Relaxed structures from a DFT study of Sn on Hf's site in HfSiO4 (I41/amd)

They can include metastable forms and reference structures, such as a clean host or a free molecule. Learned potentials proposed many of the starting structures, and made any amorphous part.

A periodic cell (Hf29O120Si30Sn, charge -2), relaxed in DD-r2SCAN (26.9% exact exchange):
180
Lattice="9.8282 3.2761 8.9057 3.2761 -9.8282 -8.9057 -3.2761 9.8282 -8.9057" pbc="T T T"
O -0.004 1.196 -15.921
O 1.2 -3.274 -14.425
O 1.201 0.001 -13.78
Hf 3.27 0 -13.358
Si 0 3.26 -13.352
O 3.275 -2.061 -13.001
O 3.296 2.081 -12.929
O 0.008 2.064 -12.267
O -0.003 4.476 -12.291
Si 3.276 -3.276 -11.926
Si 3.283 3.3 -11.875
O 2.069 0.033 -11.473
O 4.478 0.024 -11.469
O -2.071 6.545 -11.439
O 1.959 -3.274 -11.033
O 4.592 -3.278 -11.033
O 2.069 3.333 -10.82
O 4.497 3.339 -10.819
Si 3.278 -6.654 -10.393
Si 3.273 0.102 -10.393
Hf 0.015 3.273 -10.395
Hf 6.552 3.276 -10.392
O 6.569 -1.193 -9.993
O 0.011 1.211 -9.961
O 6.536 1.213 -9.969
O -0.001 5.343 -9.97
O 3.271 -7.911 -9.398
O 3.28 1.359 -9.398
O 3.284 -5.551 -9.26
O 3.267 -1.001 -9.26
O 3.286 5.373 -9.311
Sn 3.276 -3.276 -8.905
Si 0.001 -0.005 -8.902
Si 6.547 -0.002 -8.908
Hf 3.284 3.319 -8.898
Si 0 6.552 -8.905
O 5.551 -3.267 -8.551
O 1.222 3.286 -8.488
O 5.349 3.291 -8.487
O 7.755 3.261 -8.487
O 5.359 -6.57 -7.818
O 1.192 0.017 -7.818
O 5.357 0.019 -7.821
O 7.763 -0.012 -7.85
O -1.209 6.553 -7.841
O 1.208 6.551 -7.841
Hf 3.277 -6.537 -7.414
Si 6.654 -3.274 -7.417
Hf 3.274 -0.015 -7.414
Si 0.017 3.27 -7.423
Si 6.552 3.276 -7.419
Hf 3.278 6.568 -7.415
O 3.279 2.08 -7.016
O 9.819 2.054 -6.989
O 3.285 4.498 -6.989
O 3.274 -4.593 -6.777
O 3.277 -1.96 -6.777
O 6.565 2.071 -6.352
O 0.006 4.482 -6.371
O 6.539 4.481 -6.352
O -0.007 8.623 -6.371
O 6.575 -4.479 -6.342
O 6.585 -2.069 -6.337
O -0.002 2.068 -6.35
Hf 6.547 -6.545 -5.932
Si 3.276 -3.276 -5.884
Hf 0.005 -0.007 -5.932
Hf 6.546 0 -5.936
Si 3.282 3.273 -5.939
Si 9.821 3.279 -5.939
Hf 0 6.552 -5.942
Hf 6.557 6.552 -5.936
O 4.5 -6.616 -5.487
O 8.615 -0.009 -5.543
O 2.051 0.064 -5.487
O 4.501 0.067 -5.484
O 2.076 6.55 -5.519
O 8.602 6.484 -5.484
O 4.488 6.561 -5.543
O 8.633 -3.296 -4.881
O 2.074 3.275 -4.874
O 4.489 3.254 -4.872
O 8.614 3.298 -4.872
O 2.056 9.828 -4.859
O 2.06 -3.277 -4.809
O 4.491 -3.275 -4.809
Hf 6.552 -3.27 -4.452
Si 9.812 -0.001 -4.458
Hf 0.006 3.276 -4.453
Hf 6.552 3.276 -4.452
Si 3.292 6.552 -4.458
Si 3.275 0.016 -4.446
O 0 5.336 -4.096
O 6.551 -5.333 -4.046
O 6.553 -1.202 -4.031
O -0.02 1.195 -4.024
O 6.574 1.214 -4.032
O 6.53 5.338 -4.032
O 6.551 7.754 -4.031
O 9.844 -5.345 -3.387
O 3.278 -1.2 -3.385
O 9.764 -1.225 -3.418
O 3.267 1.212 -3.362
O 9.76 1.225 -3.42
O 3.343 5.326 -3.42
O 3.339 7.777 -3.418
Hf 3.276 -3.276 -2.962
Hf 9.835 -3.271 -2.973
Si 6.555 0.006 -2.965
Hf 3.276 3.282 -2.968
Hf 9.828 3.27 -2.968
Si 6.549 6.546 -2.965
Hf 3.269 9.823 -2.973
O 7.76 -3.277 -2.555
O 11.901 -3.3 -2.563
O 1.207 3.243 -2.568
O 5.346 3.263 -2.553
O 7.757 3.289 -2.553
O 5.344 9.829 -2.555
O 5.346 -3.27 -2.533
O 1.206 -0.057 -1.914
O 5.33 0.009 -1.916
O 7.748 0.003 -1.889
O 5.356 6.549 -1.889
O 7.774 6.543 -1.916
Si 6.558 -3.259 -1.482
Hf 3.26 0.002 -1.489
Hf 9.843 -0.002 -1.49
Si 6.552 3.276 -1.485
Hf 3.261 6.553 -1.49
Si 6.546 9.811 -1.482
O 9.844 -4.489 -1.064
O 3.277 -2.068 -1.064
O 9.81 -2.084 -1.087
O 3.264 2.065 -1.055
O 9.809 2.082 -1.084
O 3.294 4.47 -1.084
O 6.542 -2.054 -0.416
O 6.537 2.073 -0.418
O 6.567 4.479 -0.418
O 6.562 8.606 -0.416
O 6.541 11.007 -0.406
Si 9.833 -3.275 -0.002
Hf 6.509 0.008 -0.006
Si 3.274 3.281 0.003
Hf 6.595 6.543 -0.006
Hf 6.543 13.061 0.007
O 2.053 -0.01 0.417
O 4.454 0.01 0.407
O 10.829 -0.009 0.355
O 8.649 6.541 0.407
O 8.469 0.005 0.494
O 4.634 6.547 0.494
O 8.617 -3.264 1.056
O 11.022 -3.295 1.085
O 4.488 3.292 1.065
O 8.615 3.26 1.065
Si 3.258 0.006 1.483
Si 9.726 -0.003 1.489
Hf 6.552 3.276 1.487
Hf 6.549 9.812 1.49
O 6.495 -1.207 1.915
O 6.489 1.221 1.914
O 6.615 5.331 1.914
O 6.608 7.758 1.915
O 9.795 -1.207 2.569
O 3.277 1.208 2.556
O 9.804 1.202 2.564
Si 6.528 0.007 2.97
Si 6.575 6.545 2.97
O 5.344 3.292 3.388
O 7.759 3.26 3.388
O 7.747 0.02 4.025
O 7.771 6.552 4.047
Hf 9.828 -0.006 4.454
Si 6.552 3.276 4.453
O 9.828 2.057 4.86
O 6.536 2.068 5.519
Si 9.82 3.252 5.936
O 8.607 3.213 6.992

A periodic cell (Hf29O120Si30Sn), relaxed in r2SCAN:
180
Lattice="9.8719 3.2906 8.956 3.2906 -9.8719 -8.956 -3.2906 9.8719 -8.956" pbc="T T T"
O 0.001 1.215 -16.005
Si 0 0.001 -14.927
O 1.212 -3.291 -14.513
O 1.215 0.002 -13.851
Hf 3.292 -0.003 -13.436
Si 0 3.288 -13.429
O 3.29 -2.077 -13.029
O 3.292 2.07 -13.014
O 0 2.074 -12.353
O 0 4.503 -12.354
Si 3.29 -3.291 -11.951
Si 3.29 3.286 -11.94
O 2.076 -0.019 -11.523
O 4.505 -0.018 -11.523
O -2.078 6.583 -11.52
O 2.068 -3.291 -10.885
O 4.512 -3.29 -10.885
O 2.076 3.283 -10.863
O 4.504 3.284 -10.863
Si 3.29 -6.555 -10.447
Si 3.291 -0.027 -10.447
Hf -0.003 3.289 -10.447
Hf 6.581 3.29 -10.447
O 6.581 -1.213 -10.034
O 0 1.213 -10.031
O 6.579 1.215 -10.032
O -0.001 5.366 -10.03
O 3.29 -7.771 -9.371
O 3.29 -5.347 -9.35
O 3.29 -1.235 -9.35
O 3.29 1.19 -9.371
O 3.292 5.361 -9.372
Hf 3.291 -9.862 -8.957
Sn 3.29 -3.291 -8.956
Si 0 -0.002 -8.955
Si 6.579 0 -8.956
Hf 3.289 3.281 -8.957
Si -0.001 6.581 -8.956
O 1.234 -3.291 -8.561
O 5.346 -3.291 -8.561
O 1.211 3.286 -8.54
O 5.366 3.288 -8.539
O 7.796 3.293 -8.539
O 5.368 -6.581 -7.877
O 1.213 0 -7.877
O 5.366 0.001 -7.878
O 7.794 0 -7.88
O -1.216 6.581 -7.881
O 1.215 6.581 -7.881
Hf 3.291 -6.578 -7.455
Si 6.554 -3.291 -7.464
Hf 3.289 -0.004 -7.455
Si -0.005 3.288 -7.465
Si 6.581 3.29 -7.463
Hf 3.292 6.578 -7.464
O 3.29 -4.513 -7.026
O 3.29 -2.069 -7.026
O 3.289 2.075 -7.049
O 9.872 2.078 -7.048
O 3.289 4.503 -7.048
O 6.563 -4.506 -6.388
O 6.562 -2.077 -6.389
O -0.004 2.076 -6.387
O 6.581 2.076 -6.387
O -0.002 4.504 -6.391
O 6.58 4.505 -6.387
O 0.001 8.658 -6.391
Hf 6.58 -6.583 -5.97
Si 3.29 -3.291 -5.96
Hf 0 0.001 -5.97
Hf 6.579 0 -5.971
Si 3.289 3.289 -5.971
Hf -0.001 6.581 -5.975
Hf 6.583 6.581 -5.971
O 8.655 -0.001 -5.558
O 2.078 6.581 -5.557
O 4.507 6.582 -5.558
O 4.506 -6.588 -5.548
O 2.074 0.006 -5.548
O 4.505 0.005 -5.548
O 8.657 6.576 -5.548
O 2.077 -3.29 -4.882
O 4.504 -3.291 -4.882
O 8.651 -3.292 -4.897
O 2.074 3.288 -4.895
O 4.504 3.288 -4.895
O 8.657 3.293 -4.895
O 2.079 9.873 -4.896
Hf 6.577 -3.292 -4.475
Si 3.289 0.002 -4.473
Si 9.869 -0.001 -4.482
Hf -0.002 3.294 -4.48
Hf 6.581 3.29 -4.478
Si 3.293 6.582 -4.482
O 6.582 -5.371 -4.059
O 6.583 -1.216 -4.06
O -0.002 1.22 -4.058
O 6.583 1.214 -4.06
O -0.001 5.368 -4.073
O 6.578 5.367 -4.06
O 6.579 7.797 -4.06
O 9.871 -5.367 -3.401
O 3.29 -1.213 -3.398
O 9.865 -1.216 -3.407
O 3.29 1.217 -3.397
O 9.866 1.214 -3.407
O 3.296 5.367 -3.407
O 3.296 7.797 -3.407
Hf 3.29 -3.291 -2.98
Hf 9.87 -3.29 -2.985
Si 0 0.005 -2.984
Si 6.582 -0.001 -2.984
Hf 3.29 3.292 -2.984
Hf 9.871 3.289 -2.984
Si 6.579 6.582 -2.984
Hf 3.291 9.871 -2.985
O 5.367 -3.293 -2.564
O 7.796 -3.294 -2.568
O 11.947 -3.273 -2.567
O 1.213 3.309 -2.567
O 5.366 3.29 -2.569
O 7.795 3.291 -2.569
O 5.366 9.875 -2.568
O 1.214 0.007 -1.907
O 5.368 -0.001 -1.907
O 7.796 -0.002 -1.906
O 5.366 6.583 -1.906
O 7.793 6.582 -1.907
Si 6.583 -3.295 -1.49
Hf 3.293 0.002 -1.491
Hf 9.875 -0.001 -1.501
Si 6.581 3.29 -1.492
Hf 3.286 6.582 -1.501
Si 6.579 9.876 -1.49
O 9.873 -4.506 -1.076
O 3.29 -2.075 -1.074
O 9.871 -2.078 -1.078
O 3.29 2.077 -1.075
O 9.87 2.076 -1.078
O 3.291 4.505 -1.078
O 6.585 -2.079 -0.415
O 6.583 2.075 -0.416
O 6.578 4.506 -0.416
O 6.576 8.66 -0.415
O 6.579 11.092 -0.416
Si 9.873 -3.291 0
Hf 6.591 -0.001 0.001
Si 3.29 3.292 0.001
Hf 6.571 6.582 0.001
O 2.078 0.004 0.416
O 4.511 0.001 0.416
O 8.682 0 0.416
O 4.48 6.581 0.416
O 8.651 6.58 0.416
O 8.658 -3.29 1.076
O 11.086 -3.292 1.078
O 4.505 3.292 1.077
O 8.656 3.289 1.077
Si 3.294 0.002 1.491
Si 9.898 0 1.492
Hf 6.581 3.29 1.492
Hf 6.579 9.874 1.492
O 6.588 -1.214 1.908
O 6.588 1.214 1.907
O 6.574 5.367 1.907
O 6.574 7.795 1.907
O 9.89 -1.214 2.567
O 3.293 1.215 2.569
O 9.889 1.215 2.568
Si 6.586 0 2.985
Si 6.576 6.581 2.985
O 5.366 3.29 3.402
O 7.795 3.291 3.402
O 7.801 0.001 4.059
O 7.792 6.58 4.06
Hf 9.875 0.001 4.481
Si 6.581 3.29 4.478
O 9.87 2.08 4.897
O 6.581 2.076 5.555
O 8.657 3.297 7.049

A periodic cell (Hf29O120Si30Sn, charge -2), relaxed in r2SCAN:
180
Lattice="9.8719 3.2906 8.956 3.2906 -9.8719 -8.956 -3.2906 9.8719 -8.956" pbc="T T T"
O -0.004 1.204 -16.014
O 1.208 -3.288 -14.508
O 1.209 0.002 -13.856
Hf 3.284 0 -13.434
Si 0 3.274 -13.427
O 3.289 -2.068 -13.075
O 3.31 2.087 -13.004
O -0.003 4.498 -12.359
O 0.009 2.071 -12.335
Si 3.29 -3.291 -11.993
Si 3.298 3.314 -11.942
O 2.076 0.03 -11.54
O 4.5 0.021 -11.535
O -2.078 6.575 -11.507
O 1.967 -3.289 -11.089
O 4.614 -3.293 -11.09
O 2.076 3.348 -10.879
O 4.519 3.355 -10.879
Si 3.293 -6.683 -10.452
Si 3.288 0.101 -10.452
Hf 0.015 3.288 -10.454
Hf 6.581 3.291 -10.45
O 6.599 -1.2 -10.051
O 0.012 1.218 -10.019
O 6.564 1.22 -10.028
O -0.002 5.365 -10.028
O 3.286 -7.949 -9.451
O 3.294 1.367 -9.452
O 3.301 5.395 -9.362
O 3.299 -5.573 -9.309
O 3.281 -1.009 -9.309
Sn 3.29 -3.291 -8.955
Si 0.001 -0.005 -8.953
Si 6.576 -0.002 -8.958
Si 0 6.581 -8.955
Hf 3.299 3.333 -8.949
O 5.572 -3.282 -8.602
O 1.229 3.301 -8.538
O 5.37 3.306 -8.537
O 7.791 3.275 -8.537
O 5.381 -6.599 -7.86
O 1.2 0.018 -7.86
O 5.379 0.019 -7.863
O 7.799 -0.013 -7.892
O -1.216 6.583 -7.883
O 1.215 6.58 -7.883
Hf 3.292 -6.565 -7.456
Si 6.682 -3.288 -7.459
Hf 3.289 -0.016 -7.456
Si 0.017 3.284 -7.464
Si 6.581 3.29 -7.461
Hf 3.293 6.597 -7.457
O 3.294 2.086 -7.058
O 9.862 2.061 -7.03
O 3.299 4.52 -7.03
O 3.289 -4.614 -6.821
O 3.292 -1.967 -6.821
O 6.601 -4.501 -6.376
O 6.611 -2.076 -6.371
O -0.002 2.075 -6.384
O 6.595 2.078 -6.386
O 0.006 4.504 -6.404
O 6.567 4.503 -6.386
O -0.007 8.659 -6.404
Hf 6.576 -6.574 -5.965
Hf 0.005 -0.007 -5.965
Hf 6.575 0 -5.97
Si 3.297 3.286 -5.973
Si 9.865 3.295 -5.973
Hf 0 6.581 -5.976
Hf 6.586 6.581 -5.97
Si 3.29 -3.291 -5.918
O 8.652 -0.009 -5.576
O 2.082 6.578 -5.552
O 4.51 6.59 -5.576
O 4.522 -6.645 -5.519
O 2.058 0.063 -5.519
O 4.524 0.067 -5.516
O 8.638 6.514 -5.516
O 8.668 -3.311 -4.907
O 2.081 3.288 -4.9
O 4.511 3.267 -4.898
O 8.65 3.314 -4.898
O 2.064 9.872 -4.884
O 2.067 -3.292 -4.836
O 4.513 -3.29 -4.836
Hf 6.581 -3.285 -4.477
Si 3.29 0.016 -4.471
Si 9.855 0 -4.484
Hf 0.006 3.291 -4.478
Hf 6.581 3.291 -4.478
Si 3.306 6.581 -4.484
O 6.581 -5.355 -4.071
O 6.583 -1.209 -4.055
O 6.605 1.221 -4.057
O 0.001 5.358 -4.119
O 6.557 5.36 -4.057
O 6.579 7.79 -4.055
O -0.02 1.203 -4.048
O 9.888 -5.366 -3.404
O 3.293 -1.208 -3.403
O 9.808 -1.232 -3.436
O 3.281 1.219 -3.379
O 9.804 1.234 -3.439
O 3.357 5.348 -3.439
O 3.354 7.813 -3.436
Hf 3.29 -3.291 -2.979
Hf 9.879 -3.286 -2.99
Si 6.585 0.006 -2.982
Hf 3.29 3.296 -2.985
Hf 9.872 3.285 -2.985
Si 6.577 6.575 -2.982
Hf 3.283 9.867 -2.99
O 5.368 -3.284 -2.551
O 7.797 -3.293 -2.571
O 11.952 -3.312 -2.579
O 1.214 3.261 -2.584
O 5.368 3.277 -2.569
O 7.794 3.304 -2.569
O 5.365 9.874 -2.571
O 1.214 -0.058 -1.923
O 5.352 0.009 -1.925
O 7.785 0.003 -1.897
O 5.377 6.578 -1.897
O 7.81 6.572 -1.925
Si 6.587 -3.273 -1.49
Hf 3.275 0.002 -1.498
Hf 9.888 -0.002 -1.499
Si 6.581 3.291 -1.494
Hf 3.274 6.583 -1.499
Si 6.575 9.854 -1.491
O 9.889 -4.511 -1.072
O 3.292 -2.075 -1.072
O 9.854 -2.091 -1.095
O 3.278 2.072 -1.063
O 9.853 2.089 -1.092
O 3.309 4.492 -1.092
O 6.571 -2.061 -0.417
O 6.565 2.08 -0.418
O 6.596 4.501 -0.418
O 6.591 8.642 -0.417
O 6.57 11.058 -0.406
Si 9.876 -3.289 -0.002
Hf 6.538 0.008 -0.006
Si 3.288 3.295 0.003
Hf 6.624 6.573 -0.006
Hf 6.572 13.12 0.007
O 2.06 -0.011 0.418
O 4.477 0.01 0.408
O 10.88 -0.009 0.354
O 8.685 6.571 0.408
O 8.504 0.005 0.497
O 4.658 6.576 0.497
O 8.653 -3.278 1.064
O 11.073 -3.309 1.093
O 4.51 3.308 1.073
O 8.652 3.273 1.073
Si 3.273 0.006 1.492
Si 9.77 -0.003 1.497
Hf 6.581 3.291 1.495
Hf 6.578 9.856 1.499
O 6.523 -1.215 1.924
O 6.516 1.229 1.924
O 6.645 5.353 1.924
O 6.639 7.796 1.924
O 9.841 -1.214 2.585
O 3.292 1.216 2.572
O 9.851 1.21 2.58
Si 6.557 0.007 2.987
Si 6.605 6.574 2.987
O 5.366 3.307 3.405
O 7.796 3.274 3.405
O 7.784 0.02 4.049
O 7.807 6.581 4.072
Hf 9.872 -0.006 4.479
Si 6.581 3.29 4.479
O 9.872 2.064 4.885
O 6.565 2.075 5.552
Si 9.864 3.267 5.97
O 8.643 3.226 7.033

A periodic cell (Hf29O120Si30Sn, charge +1, net moment 1 μB), relaxed in HSEsol:
180
Lattice="9.8199 3.2733 8.8908 3.2733 -9.8199 -8.8908 -3.2733 9.8199 -8.8908" pbc="T T T"
O 0.003 1.223 -15.885
Si 0.004 0.009 -14.815
O 1.211 -3.273 -14.412
O 1.21 0.005 -13.738
Hf 3.271 -0.007 -13.335
Si 0.002 3.28 -13.329
O 3.276 -2.075 -12.956
O 3.264 2.055 -12.92
O 0.004 2.062 -12.271
O 0.006 4.472 -12.241
Si 3.275 -3.287 -11.901
Si 3.273 3.268 -11.855
O 2.067 -0.065 -11.421
O 4.477 -0.062 -11.424
O -2.073 6.55 -11.424
O 2.064 -3.289 -10.825
O 4.481 -3.292 -10.822
O 2.068 3.269 -10.777
O 4.479 3.269 -10.779
Si 3.274 -6.562 -10.385
Si 3.273 -0.074 -10.35
Hf -0.005 3.263 -10.368
Hf 6.549 3.275 -10.374
O 6.551 -1.206 -9.965
O 0.003 1.201 -9.967
O 6.546 1.208 -9.965
O 0.001 5.334 -9.95
O 3.278 -7.748 -9.292
O 3.27 -5.357 -9.292
O 3.278 1.166 -9.306
O 3.28 5.341 -9.301
O 3.278 -1.266 -9.21
Sn 3.26 -3.344 -9.024
Si 0.005 -0.001 -8.887
Si 6.553 0.001 -8.893
Hf 3.272 3.287 -8.909
Si 0.001 6.545 -8.883
Hf -3.272 9.818 -8.891
O 1.246 -3.254 -8.512
O 5.275 -3.225 -8.496
O 1.207 3.262 -8.487
O 5.335 3.266 -8.481
O 7.754 3.279 -8.488
O 5.33 -6.538 -7.82
O 1.208 0.021 -7.805
O 5.34 0 -7.822
O 7.753 0 -7.814
O -1.208 6.545 -7.817
O 1.211 6.546 -7.817
Hf 3.273 -6.545 -7.4
Si 6.492 -3.265 -7.414
Hf 3.297 0.095 -7.424
Si -0.002 3.26 -7.416
Si 6.548 3.277 -7.412
Hf 3.28 6.557 -7.411
O 3.276 -4.328 -7.061
O 3.252 2.092 -7
O 9.825 2.078 -7.001
O 3.278 4.493 -7.01
O 3.076 -1.857 -6.674
O 6.51 -4.475 -6.344
O 6.503 -2.062 -6.335
O 0.01 2.052 -6.338
O 6.553 2.071 -6.338
O -0.002 4.469 -6.347
O 6.552 4.486 -6.341
O 0.002 8.616 -6.34
Hf 6.545 -6.543 -5.929
Hf 6.568 0.008 -5.926
Si 3.274 3.304 -5.925
Hf 0.004 6.542 -5.945
Hf 6.545 6.548 -5.929
Si 3.238 -3.276 -5.848
O 4.472 -6.509 -5.526
O 2.105 -0.105 -5.516
O 8.62 0 -5.522
O 4.511 0.08 -5.515
O 2.07 6.547 -5.522
O 4.484 6.553 -5.524
O 8.622 6.589 -5.524
O 8.604 -3.274 -4.858
O 2.067 3.283 -4.857
O 4.483 3.279 -4.858
O 8.616 3.278 -4.854
O 2.045 -3.344 -4.792
O 4.473 -3.296 -4.832
O 2.062 9.827 -4.85
Hf -0.002 3.264 -4.46
Si 3.277 6.549 -4.451
Hf 6.546 -3.275 -4.442
Si 3.341 -0.02 -4.422
Si 9.826 -0.001 -4.448
Hf 6.553 3.275 -4.448
O 0.044 1.185 -4.058
O 0 5.324 -4.067
O 6.55 -5.345 -4.039
O 6.542 -1.204 -4.037
O 6.568 1.211 -4.033
O 6.555 5.34 -4.039
O 6.533 7.75 -4.032
O 9.814 -5.341 -3.374
O 3.32 -1.228 -3.368
O 9.818 -1.211 -3.379
O 3.245 1.201 -3.384
O 9.815 1.204 -3.373
O 3.282 5.341 -3.379
O 3.278 7.754 -3.375
Hf 9.818 -3.275 -2.967
Si 0.011 -0.012 -2.967
Si 6.549 0.003 -2.962
Hf 3.274 3.28 -2.967
Hf 9.818 3.269 -2.96
Si 6.546 6.542 -2.961
Hf 3.268 9.819 -2.96
Hf 3.271 -3.292 -2.921
O 7.756 -3.269 -2.557
O 11.889 -3.287 -2.565
O 1.207 3.272 -2.562
O 5.337 3.27 -2.558
O 7.755 3.275 -2.554
O 5.332 9.817 -2.551
O 5.343 -3.278 -2.548
O 1.214 -0.018 -1.891
O 5.339 0.012 -1.892
O 7.752 -0.005 -1.884
O 5.338 6.54 -1.885
O 7.75 6.546 -1.886
Si 6.553 -3.269 -1.481
Hf 3.277 0.001 -1.467
Hf 9.808 0.001 -1.494
Si 6.545 3.273 -1.484
Hf 3.28 6.554 -1.494
Si 6.535 9.819 -1.471
O 9.821 -4.479 -1.074
O 3.274 -2.068 -1.063
O 9.835 -2.064 -1.078
O 3.269 2.071 -1.079
O 9.821 2.063 -1.067
O 3.255 4.488 -1.075
O 6.551 -2.062 -0.408
O 6.548 2.067 -0.409
O 6.537 4.479 -0.409
O 6.534 8.611 -0.4
O 6.533 11.028 -0.4
Si 9.827 -3.27 -0.003
Hf 6.556 0.003 0.005
Si 3.264 3.278 -0.005
Hf 6.531 6.545 0.006
O 2.069 0.007 0.408
O 4.484 0.007 0.409
O 8.647 -0.004 0.406
O 4.43 6.547 0.405
O 8.605 6.53 0.408
O 8.621 -3.266 1.071
O 11.037 -3.265 1.071
O 4.47 3.275 1.07
O 8.612 3.267 1.075
Si 3.276 0.006 1.483
Si 9.86 -0.002 1.474
Hf 6.533 3.274 1.472
Hf 6.548 9.822 1.485
O 6.547 -1.2 1.889
O 6.55 1.211 1.89
O 6.531 5.338 1.886
O 6.536 7.751 1.889
O 9.849 -1.206 2.549
O 3.267 1.212 2.557
O 9.845 1.201 2.553
Si 6.541 0.005 2.965
Hf 9.776 3.257 2.955
Si 6.538 6.544 2.961
O 5.333 3.273 3.368
O 7.744 3.272 3.371
O 7.749 0 4.036
O 7.75 6.533 4.029
Si 6.534 3.271 4.446
Hf 9.798 -0.012 4.46
O 9.813 2.055 4.849
O 6.539 2.064 5.518
O 8.619 3.284 6.991

A periodic cell (Hf29O120Si30Sn), relaxed in HSEsol:
180
Lattice="9.8199 3.2733 8.8908 3.2733 -9.8199 -8.8908 -3.2733 9.8199 -8.8908" pbc="T T T"
O 0.001 1.208 -15.894
Si 0.001 0.002 -14.818
O 1.204 -3.274 -14.412
O 1.208 0.003 -13.745
Hf 3.274 -0.004 -13.338
Si 0 3.271 -13.331
O 3.273 -2.068 -12.939
O 3.274 2.06 -12.925
O -0.001 2.064 -12.258
O 0 4.478 -12.259
Si 3.273 -3.273 -11.864
Si 3.272 3.268 -11.853
O 2.067 -0.021 -11.443
O 4.48 -0.02 -11.444
O -2.068 6.548 -11.441
O 2.059 -3.274 -10.8
O 4.487 -3.273 -10.8
O 2.066 3.265 -10.779
O 4.479 3.265 -10.778
Si 3.272 -6.516 -10.37
Si 3.273 -0.031 -10.37
Hf -0.004 3.271 -10.371
Hf 6.546 3.273 -10.371
O 6.546 -1.206 -9.966
O 0 1.205 -9.963
O 6.545 1.207 -9.964
O -0.001 5.338 -9.962
O 3.273 -7.725 -9.298
O 3.273 -5.313 -9.279
O 3.273 -1.234 -9.279
O 3.273 1.178 -9.298
O 3.274 5.332 -9.299
Hf 3.274 -9.808 -8.892
Sn 3.273 -3.273 -8.89
Si 0 -0.002 -8.89
Si 6.544 0 -8.891
Hf 3.271 3.262 -8.892
Si -0.001 6.546 -8.89
O 1.233 -3.273 -8.502
O 5.312 -3.274 -8.502
O 1.203 3.268 -8.483
O 5.338 3.27 -8.482
O 7.754 3.276 -8.482
O 5.34 -6.546 -7.815
O 1.205 -0.001 -7.815
O 5.339 0 -7.816
O 7.751 0 -7.818
O -1.209 6.547 -7.819
O 1.207 6.546 -7.819
Hf 3.273 -6.542 -7.4
Si 6.515 -3.274 -7.41
Hf 3.272 -0.005 -7.4
Si -0.006 3.271 -7.411
Si 6.546 3.273 -7.409
Hf 3.275 6.543 -7.41
O 3.273 -4.488 -6.981
O 3.272 -2.059 -6.981
O 3.271 2.065 -7.003
O 9.821 2.069 -7.002
O 3.271 4.477 -7.002
O 6.526 -4.481 -6.337
O 6.525 -2.068 -6.338
O -0.004 2.066 -6.336
O 6.547 2.066 -6.335
O -0.003 4.479 -6.34
O 6.545 4.48 -6.335
O 0.002 8.614 -6.34
Hf 6.546 -6.548 -5.926
Si 3.273 -3.273 -5.917
Hf 0 0.001 -5.926
Hf 6.544 0 -5.928
Si 3.272 3.271 -5.928
Hf -0.001 6.546 -5.931
Hf 6.548 6.547 -5.928
O 4.481 -6.553 -5.512
O 2.064 0.006 -5.512
O 4.48 0.005 -5.513
O 8.61 0 -5.522
O 2.068 6.547 -5.522
O 4.482 6.546 -5.522
O 8.612 6.541 -5.513
O 8.607 -3.275 -4.856
O 2.065 3.27 -4.854
O 4.479 3.271 -4.855
O 8.613 3.276 -4.855
O 2.07 9.821 -4.856
O 2.067 -3.273 -4.842
O 4.478 -3.274 -4.842
Hf 6.542 -3.275 -4.442
Si 3.272 0.002 -4.441
Si 9.817 -0.001 -4.449
Hf -0.002 3.277 -4.448
Hf 6.546 3.273 -4.445
Si 3.275 6.547 -4.449
O 6.547 -5.344 -4.034
O 6.549 -1.208 -4.036
O -0.002 1.213 -4.034
O 6.549 1.206 -4.035
O -0.001 5.341 -4.048
O 6.544 5.34 -4.035
O 6.543 7.755 -4.036
O 9.819 -5.34 -3.372
O 3.273 -1.205 -3.368
O 9.813 -1.209 -3.378
O 3.273 1.209 -3.368
O 9.814 1.207 -3.377
O 3.278 5.339 -3.377
O 3.279 7.755 -3.378
Hf 3.273 -3.273 -2.959
Hf 9.818 -3.273 -2.964
Si 0 0.005 -2.962
Si 6.548 -0.001 -2.962
Hf 3.273 3.275 -2.962
Hf 9.819 3.271 -2.962
Si 6.544 6.548 -2.962
Hf 3.274 9.819 -2.964
O 5.34 -3.276 -2.55
O 7.753 -3.277 -2.554
O 11.885 -3.253 -2.553
O 1.205 3.294 -2.552
O 5.339 3.272 -2.555
O 7.753 3.274 -2.555
O 5.339 9.823 -2.554
O 1.206 0.008 -1.888
O 5.342 -0.001 -1.888
O 7.754 -0.002 -1.887
O 5.338 6.548 -1.887
O 7.75 6.548 -1.888
Si 6.548 -3.278 -1.479
Hf 3.276 0.002 -1.48
Hf 9.824 -0.001 -1.49
Si 6.546 3.273 -1.481
Hf 3.268 6.547 -1.49
Si 6.544 9.825 -1.479
O 9.821 -4.481 -1.073
O 3.273 -2.065 -1.071
O 9.82 -2.068 -1.075
O 3.273 2.068 -1.072
O 9.819 2.066 -1.074
O 3.273 4.481 -1.074
O 6.551 -2.07 -0.407
O 6.549 2.066 -0.408
O 6.543 4.481 -0.408
O 6.541 8.616 -0.407
O 6.545 11.034 -0.408
Si 9.821 -3.273 0
Hf 6.558 -0.002 0.002
Si 3.272 3.275 0.001
Hf 6.534 6.548 0.002
O 2.069 0.005 0.408
O 4.487 0.001 0.409
O 8.641 0 0.408
O 4.451 6.546 0.408
O 8.605 6.545 0.409
O 8.614 -3.273 1.073
O 11.027 -3.274 1.075
O 4.48 3.275 1.074
O 8.612 3.272 1.074
Si 3.278 0.002 1.48
Si 9.85 0 1.48
Hf 6.546 3.273 1.481
Hf 6.544 9.823 1.481
O 6.554 -1.207 1.889
O 6.554 1.206 1.888
O 6.538 5.34 1.888
O 6.538 7.753 1.889
O 9.84 -1.206 2.553
O 3.276 1.207 2.555
O 9.839 1.207 2.554
Si 6.552 0 2.963
Si 6.541 6.547 2.963
O 5.339 3.272 3.373
O 7.753 3.274 3.373
O 7.759 0.001 4.035
O 7.749 6.546 4.035
Hf 9.823 0.002 4.448
Si 6.546 3.273 4.446
O 9.818 2.07 4.857
O 6.547 2.066 5.519
O 8.613 3.281 7.003
